Relaxed surfaces of GaHf3N4 (Pm-3m)

Miller indices refer to the conventional cell with roughly a = 4.5 Å. A slab's termination, or an adsorbate's site, needn't be the most stable one. Unless it was free, the lattice is the bulk crystal's, which may come from another functional.

A (100) slab (3 Ga, 9 Hf and 12 N atoms), relaxed in r2SCAN+rVV10 with the first 8 atoms held:
24
Lattice="4.499 0 0 0 4.499 0 0 0 26.2476" pbc="T T F"
Ga 0 0 11.999
N 2.25 0 11.999
N 0 2.25 11.999
Hf 2.25 2.25 11.999
N 0 0 14.249
Hf 2.25 0 14.249
Hf 0 2.25 14.249
N 2.25 2.25 14.249
Ga 0 0 6.469
N 2.25 0 7.595
N 0 2.25 7.595
Hf 2.25 2.25 7.551
Hf 2.25 0 9.68
Hf 0 2.25 9.68
N 2.25 2.25 9.677
N 0 0 10.026
Ga 0 0 16.545
N 2.25 0 16.514
N 0 2.25 16.514
Hf 2.25 2.25 16.51
Hf 2.25 0 18.647
Hf 0 2.25 18.647
N 0 0 18.753
N 2.25 2.25 18.851
